Relaxed structures from a DFT study of Si on N's site in Si3N4 (P63/m)

They can include metastable forms and reference structures, such as a clean host or a free molecule. Learned potentials proposed many of the starting structures, and made any amorphous part.

A periodic cell (N95Si73, charge -1), relaxed in DD-r2SCAN (24.8% exact exchange):
168
Lattice="0 -13.1054 0 11.3496 -6.5527 0 -3.7832 6.5527 11.5686" pbc="T T T"
N 1.428 -6.355 0.643
N 8.579 -15.278 0.726
Si 5.388 -14.599 0.717
Si 9.977 -14.261 0.722
N 5.231 -12.891 0.733
N 1.346 -11.189 0.71
N 8.938 -11.151 0.726
Si -0.215 -10.461 0.719
Si 7.365 -10.442 0.736
N -0.013 -8.751 0.712
N 4.79 -8.725 0.726
N 7.56 -8.734 0.736
Si 1.58 -8.087 0.716
Si 9.145 -8.069 0.722
Si 6.179 -7.701 0.734
N 8.941 -6.357 0.709
N 5.13 -4.578 0.718
Si 3.575 -3.813 0.683
N 1.001 -2.132 0.709
N 3.807 -2.12 0.658
Si 2.407 -1.131 0.712
N 10.316 -17.544 2.149
N 2.348 -8.814 2.079
Si 1.434 -5.35 2.085
N -0.002 -4.362 2.136
N 2.709 -4.131 2.091
Si 7.766 -15.777 2.168
N 6.197 -15.073 2.165
N 2.378 -13.311 2.163
N 9.964 -13.322 2.174
Si 5.195 -11.979 2.186
Si 2.204 -11.596 2.158
Si 9.783 -11.599 2.17
N 3.811 -10.984 2.178
N 6.568 -10.939 2.18
Si 3.991 -9.283 2.154
N 9.975 -8.511 2.167
N 6.133 -6.754 2.178
Si 8.904 -5.422 2.156
Si 5.941 -5.03 2.176
N 7.54 -4.377 2.164
Si 0.215 -2.656 2.163
N 8.562 -15.277 3.615
Si 5.373 -14.629 3.619
Si 9.976 -14.281 3.613
N 5.247 -12.917 3.623
N 1.357 -11.176 3.613
N 8.946 -11.145 3.616
Si -0.251 -10.535 3.608
Si 7.369 -10.441 3.621
N -0.07 -8.84 3.61
N 4.78 -8.771 3.617
N 7.549 -8.732 3.619
Si 1.565 -8.369 3.614
Si 9.139 -8.069 3.612
Si 6.151 -7.712 3.618
Si 2.48 -6.459 3.617
N 8.937 -6.356 3.607
N 5.126 -4.538 3.617
Si 3.521 -3.844 3.616
N 0.993 -2.137 3.615
N 3.788 -2.141 3.616
Si 2.402 -1.138 3.615
Si 5.195 -11.981 5.061
Si 2.204 -11.597 5.069
N 3.811 -10.985 5.059
N 6.568 -10.94 5.064
Si 3.992 -9.284 5.079
N 2.35 -8.813 5.149
N -1.386 -6.768 5.05
N 6.133 -6.754 5.058
Si 8.904 -5.422 5.056
Si 1.433 -5.35 5.148
Si -1.568 -5.046 5.061
Si 5.942 -5.03 5.057
N -0.003 -4.361 5.096
N 7.541 -4.376 5.058
N 2.709 -4.131 5.141
Si 0.214 -2.656 5.066
Si 7.766 -2.67 5.062
N -1.376 -1.96 5.056
N 6.196 -1.967 5.074
N 2.378 -0.207 5.067
N -1.033 2.115 5.066
N 8.579 -15.275 6.502
N 5.23 -12.891 6.516
N 1.348 -11.189 6.515
N 8.936 -11.152 6.506
Si -0.213 -10.458 6.495
Si 7.362 -10.445 6.509
N -0.011 -8.748 6.504
N 4.792 -8.729 6.508
N 7.557 -8.736 6.505
Si 1.583 -8.084 6.512
Si 9.143 -8.07 6.5
Si -1.371 -7.707 6.502
Si 6.178 -7.702 6.503
N 8.939 -6.358 6.5
N 5.13 -4.579 6.516
Si 3.576 -3.813 6.549
N 0.999 -2.131 6.52
Si 5.388 -1.494 6.523
Si 2.406 -1.132 6.519
N 1.43 -6.353 6.591
N 3.807 -2.121 6.576
N 3.78 -10.923 7.95
N -1.405 -6.755 7.944
N 7.559 -4.368 7.944
N -1.377 -1.967 7.944
Si -2.417 1.15 7.932
N -1.024 2.168 7.939
Si 5.161 -11.948 7.953
N 6.553 -10.931 7.955
Si 3.984 -9.215 7.956
N 2.412 -8.52 7.973
N 6.148 -6.756 7.95
Si 1.391 -5.397 7.999
Si -1.577 -5.038 7.951
Si 5.972 -5.037 7.952
N 0.006 -4.365 7.973
N 2.768 -4.35 7.986
Si 0.208 -2.655 7.957
Si 7.781 -2.663 7.953
N 6.21 -1.957 7.966
N 2.382 -0.198 7.972
Si 2.193 1.51 7.958
Si 7.356 -10.439 9.399
N 0.006 -8.726 9.377
N 4.8 -8.725 9.399
N 7.562 -8.731 9.394
Si 1.589 -8.055 9.407
Si -1.37 -7.698 9.39
Si 6.187 -7.7 9.397
N 1.415 -6.339 9.44
N -2.418 -4.588 9.393
N 5.152 -4.588 9.407
Si 3.578 -3.878 9.423
N 1.009 -2.157 9.405
N 3.786 -2.173 9.427
Si -2.203 -1.509 9.387
Si 5.368 -1.507 9.403
Si 2.406 -1.145 9.411
N -2.379 0.207 9.364
N 5.184 0.208 9.394
N 1.363 1.965 9.399
Si -0.211 2.674 9.376
N -2.765 4.39 9.394
Si 5.148 -11.958 10.839
N 3.775 -10.924 10.843
N 6.544 -10.943 10.838
Si 3.996 -9.218 10.845
N 2.428 -8.512 10.845
N 6.158 -6.759 10.845
N -1.4 -6.75 10.827
Si -1.589 -5.041 10.838
Si 5.991 -5.04 10.848
N 7.573 -4.366 10.829
Si 0.198 -2.658 10.846
Si 7.779 -2.656 10.841
N -1.378 -1.971 10.822
N 6.196 -1.961 10.846
Si -2.394 1.154 10.804
Si 2.186 1.516 10.85
N -1.018 2.201 10.815
Si 1.38 -5.39 10.87
N -0.003 -4.367 10.86
N 2.771 -4.371 10.863
N 2.368 -0.201 10.858

A periodic cell (N95Si73, charge +1), relaxed in r2SCAN:
168
Lattice="0 -13.173 0 11.4081 -6.5865 0 -3.8027 6.5865 11.6245" pbc="T T T"
N -0.001 -8.782 0.64
N 8.619 -15.338 0.712
Si 5.39 -14.699 0.719
Si 10.032 -14.343 0.69
N 5.163 -12.985 0.71
N 1.367 -11.212 0.712
N 8.999 -11.208 0.733
Si -0.201 -10.486 0.69
N 4.807 -8.777 0.733
Si 1.575 -8.103 0.69
N 1.419 -6.383 0.712
N 9.008 -6.362 0.733
N 5.186 -4.566 0.71
Si 3.588 -3.905 0.719
N 1.057 -2.208 0.71
N 3.802 -2.196 0.73
Si 2.429 -1.155 0.719
Si 7.405 -10.521 0.764
Si 9.211 -8.086 0.765
Si 6.199 -7.739 0.765
N 7.605 -8.782 0.9
N 10.396 -17.517 2.143
N 10.053 -13.418 2.143
N 2.366 -8.584 2.143
Si 7.818 -15.815 2.173
N 6.233 -15.124 2.176
N 2.375 -13.385 2.176
Si 5.124 -12.061 2.169
Si 2.181 -11.667 2.173
Si 9.867 -11.709 2.152
N 6.59 -11.138 2.172
N 3.774 -10.991 2.174
Si 3.939 -9.278 2.152
N 10.152 -8.483 2.172
N 6.072 -6.725 2.172
Si 1.407 -5.45 2.173
Si 9.008 -5.359 2.152
Si 6.006 -4.994 2.169
N 0.025 -4.409 2.174
N 2.798 -4.423 2.176
N 7.608 -4.36 2.174
Si 0.277 -2.704 2.169
N 8.618 -15.315 3.63
Si 5.388 -14.709 3.632
Si 10.04 -14.33 3.623
N 5.13 -13 3.625
N 9.033 -11.407 3.619
N 1.348 -11.224 3.63
Si -0.216 -10.486 3.623
N -0.001 -8.782 3.621
N 4.617 -8.706 3.619
Si 1.582 -8.117 3.623
N 1.44 -6.393 3.63
N 9.164 -6.233 3.619
N 5.189 -4.529 3.625
Si 3.58 -3.898 3.632
N 1.087 -2.23 3.625
N 3.802 -2.196 3.639
Si 2.438 -1.152 3.632
Si 7.406 -10.883 3.657
Si 9.523 -7.904 3.657
Si 5.885 -7.56 3.657
Si 7.605 -8.782 4.195
Si 5.092 -12.107 5.107
Si 2.174 -11.671 5.088
N 6.594 -11.282 5.129
N 3.771 -11.001 5.086
Si 3.937 -9.29 5.088
N 2.372 -8.584 5.102
N -1.358 -6.826 5.102
N 5.946 -6.657 5.13
Si 1.414 -5.455 5.088
Si 8.999 -5.351 5.088
Si -1.529 -5.118 5.088
Si 5.982 -4.943 5.107
N 0.035 -4.406 5.086
N 2.802 -4.421 5.095
N 7.6 -4.353 5.086
Si 0.333 -2.709 5.107
Si 7.818 -2.634 5.088
N 6.229 -1.949 5.095
N -1.133 -1.821 5.13
N 2.375 -0.217 5.095
N -1.016 2.237 5.102
N 7.605 -8.782 6.136
N 8.617 -15.333 6.548
N 1.364 -11.216 6.548
N 9.016 -11.191 6.519
Si 7.396 -10.611 6.492
N 4.813 -8.799 6.519
Si 6.125 -7.687 6.492
N 1.425 -6.383 6.548
N 8.986 -6.356 6.519
Si -2.115 -1.462 6.492
N 5.118 -13.01 6.577
Si -0.205 -10.486 6.557
N -0.001 -8.782 6.58
Si 1.577 -8.107 6.557
Si -1.375 -7.753 6.557
N 5.187 -4.514 6.577
Si 3.575 -3.896 6.562
N 1.102 -2.235 6.577
N 3.802 -2.196 6.552
Si 5.388 -1.542 6.562
Si 2.443 -1.149 6.562
Si 5.163 -12.03 7.994
N 3.796 -10.98 7.994
N 6.589 -11.001 7.958
Si 4.003 -9.271 7.993
N 2.429 -8.558 7.997
N -1.41 -6.79 7.997
N 6.191 -6.793 7.958
Si 1.389 -5.434 8
Si -1.579 -5.07 7.993
Si 6.013 -5.044 7.994
N 0.004 -4.394 7.994
N 2.786 -4.414 8.014
N 7.605 -4.385 7.994
Si 0.23 -2.686 7.994
Si 7.813 -2.666 8
N -1.374 -1.966 7.958
N 6.231 -1.966 8.014
N 2.389 -0.207 8.014
Si -2.426 1.168 7.993
Si 2.204 1.514 8
N -1.021 2.174 7.997
N 7.605 -8.782 9.322
Si 7.399 -10.503 9.416
N 4.824 -8.767 9.433
Si 1.59 -8.104 9.449
Si -1.383 -7.743 9.449
Si 6.217 -7.743 9.416
N 1.413 -6.379 9.449
N -2.426 -4.611 9.433
Si -2.21 -1.513 9.416
N -2.4 0.205 9.433
N 1.374 1.965 9.45
Si -0.209 2.674 9.449
N -2.789 4.414 9.45
N -0.001 -8.782 9.452
N 5.176 -4.622 9.45
Si 3.593 -3.915 9.467
N 1.014 -2.172 9.45
N 3.802 -2.196 9.491
Si 5.395 -1.517 9.467
Si 2.418 -1.155 9.467
N 5.216 0.208 9.45
Si 5.185 -12.011 10.893
N 3.804 -10.976 10.892
N 6.587 -10.989 10.868
Si 4.01 -9.26 10.89
N 2.431 -8.553 10.895
N -1.415 -6.791 10.895
N 6.203 -6.797 10.868
Si 1.378 -5.43 10.901
Si -1.592 -5.07 10.89
Si 6.018 -5.072 10.893
N -0.003 -4.39 10.892
N 2.788 -4.405 10.927
N 7.605 -4.393 10.892
Si 0.203 -2.676 10.893
Si 7.815 -2.677 10.901
N -1.383 -1.974 10.868
N 6.222 -1.969 10.927
N 2.396 -0.213 10.927
Si -2.42 1.157 10.89
Si 2.213 1.521 10.901
N -1.018 2.17 10.895

A periodic cell (N95Si73, charge -1), relaxed in r2SCAN:
168
Lattice="0 -13.173 0 11.4081 -6.5865 0 -3.8027 6.5865 11.6245" pbc="T T T"
N 1.436 -6.388 0.647
N 8.623 -15.356 0.73
Si 5.416 -14.674 0.72
Si 10.028 -14.335 0.726
N 5.258 -12.958 0.737
N 1.352 -11.248 0.714
N 8.983 -11.209 0.729
Si -0.216 -10.516 0.722
Si 7.403 -10.497 0.739
N -0.013 -8.796 0.716
N 4.814 -8.769 0.729
N 7.599 -8.779 0.74
Si 1.588 -8.128 0.72
Si 9.192 -8.11 0.726
Si 6.211 -7.741 0.737
N 8.988 -6.39 0.712
N 5.155 -4.603 0.721
Si 3.594 -3.833 0.686
N 1.006 -2.142 0.713
N 3.827 -2.132 0.661
Si 2.419 -1.137 0.715
N 2.36 -8.858 2.089
Si 1.441 -5.381 2.099
N -0.003 -4.384 2.147
N 2.721 -4.152 2.1
N 10.37 -17.635 2.16
Si 7.807 -15.857 2.178
N 6.229 -15.15 2.176
N 2.391 -13.38 2.174
N 10.015 -13.39 2.185
Si 5.221 -12.041 2.196
Si 2.215 -11.657 2.169
Si 9.833 -11.659 2.181
N 3.83 -11.04 2.189
N 6.601 -10.996 2.19
Si 4.011 -9.33 2.164
N 10.027 -8.554 2.177
N 6.164 -6.788 2.189
Si 8.95 -5.45 2.167
Si 5.973 -5.056 2.186
N 7.58 -4.399 2.175
Si 0.216 -2.67 2.173
N 8.606 -15.354 3.632
Si 5.4 -14.705 3.637
Si 10.027 -14.354 3.63
N 5.273 -12.984 3.64
N 1.363 -11.237 3.631
N 8.991 -11.203 3.633
Si -0.251 -10.588 3.626
Si 7.406 -10.495 3.639
N -0.07 -8.885 3.627
N 4.804 -8.815 3.634
N 7.588 -8.777 3.636
Si 1.572 -8.403 3.632
Si 9.186 -8.111 3.629
Si 6.183 -7.751 3.635
Si 2.5 -6.489 3.634
N 8.984 -6.389 3.624
N 5.152 -4.562 3.634
Si 3.538 -3.867 3.633
N 3.808 -2.155 3.634
N 0.998 -2.146 3.632
Si 2.415 -1.145 3.632
Si 5.221 -12.042 5.085
Si 2.215 -11.658 5.093
N 3.83 -11.041 5.083
N 6.601 -10.997 5.088
Si 4.012 -9.332 5.104
N -1.392 -6.802 5.075
N 6.164 -6.789 5.083
Si 8.951 -5.45 5.08
Si -1.576 -5.072 5.086
Si 5.973 -5.056 5.082
N -0.003 -4.383 5.121
N 7.58 -4.399 5.083
Si 0.215 -2.67 5.091
Si 7.807 -2.684 5.087
N -1.382 -1.969 5.081
N 6.229 -1.977 5.099
N 2.391 -0.208 5.091
N -1.038 2.125 5.091
N 2.362 -8.857 5.174
Si 1.44 -5.38 5.169
N 2.721 -4.152 5.167
N 8.623 -15.353 6.534
N 5.257 -12.958 6.548
N 1.354 -11.247 6.547
N 8.981 -11.21 6.537
Si -0.214 -10.513 6.527
Si 7.4 -10.499 6.541
N -0.01 -8.794 6.536
N 4.816 -8.773 6.54
N 7.596 -8.781 6.536
Si 1.591 -8.126 6.543
Si 9.19 -8.112 6.532
Si -1.378 -7.747 6.533
Si 6.21 -7.742 6.534
N 8.986 -6.391 6.531
N 5.156 -4.603 6.547
N 1.438 -6.386 6.622
Si 3.594 -3.834 6.581
N 1.004 -2.141 6.552
N 3.826 -2.132 6.607
Si 5.415 -1.501 6.555
Si 2.418 -1.138 6.55
Si 5.187 -12.01 7.991
N 3.799 -10.979 7.988
N 6.586 -10.988 7.993
Si 4.005 -9.262 7.995
N 2.425 -8.564 8.011
N -1.412 -6.79 7.983
N 6.18 -6.79 7.989
Si 1.398 -5.425 8.037
Si -1.585 -5.064 7.989
Si 6.002 -5.063 7.991
N 0.006 -4.387 8.012
N 2.782 -4.373 8.025
N 7.598 -4.391 7.982
Si 0.209 -2.668 7.995
Si 7.821 -2.676 7.992
N -1.384 -1.977 7.983
N 6.243 -1.967 8.004
N 2.395 -0.199 8.01
Si -2.429 1.156 7.971
Si 2.204 1.518 7.996
N -1.029 2.178 7.977
Si 7.394 -10.493 9.444
N 0.006 -8.772 9.422
N 4.825 -8.769 9.445
N 7.601 -8.776 9.44
Si -1.377 -7.737 9.435
Si 6.219 -7.74 9.443
N -2.431 -4.613 9.438
Si -2.214 -1.516 9.433
Si 5.396 -1.515 9.449
N -2.391 0.208 9.41
N 5.212 0.209 9.44
N 1.369 1.974 9.444
Si -0.212 2.687 9.422
N -2.779 4.414 9.44
Si 1.598 -8.097 9.453
N 1.423 -6.372 9.485
N 5.178 -4.612 9.452
Si 3.596 -3.898 9.469
N 1.014 -2.168 9.45
N 3.805 -2.184 9.473
Si 2.418 -1.151 9.457
Si 5.175 -12.019 10.892
N 3.794 -10.98 10.895
N 6.578 -11 10.89
Si 4.016 -9.265 10.897
N 2.441 -8.555 10.898
N -1.407 -6.784 10.88
N 6.189 -6.793 10.898
Si 1.388 -5.418 10.923
Si -1.597 -5.067 10.891
Si 6.022 -5.066 10.901
N -0.003 -4.389 10.912
N 2.785 -4.395 10.916
N 7.612 -4.388 10.881
Si 0.199 -2.672 10.898
Si 7.819 -2.669 10.894
N -1.385 -1.981 10.875
N 6.229 -1.971 10.898
N 2.38 -0.202 10.91
Si -2.406 1.159 10.857
Si 2.197 1.523 10.902
N -1.023 2.212 10.867
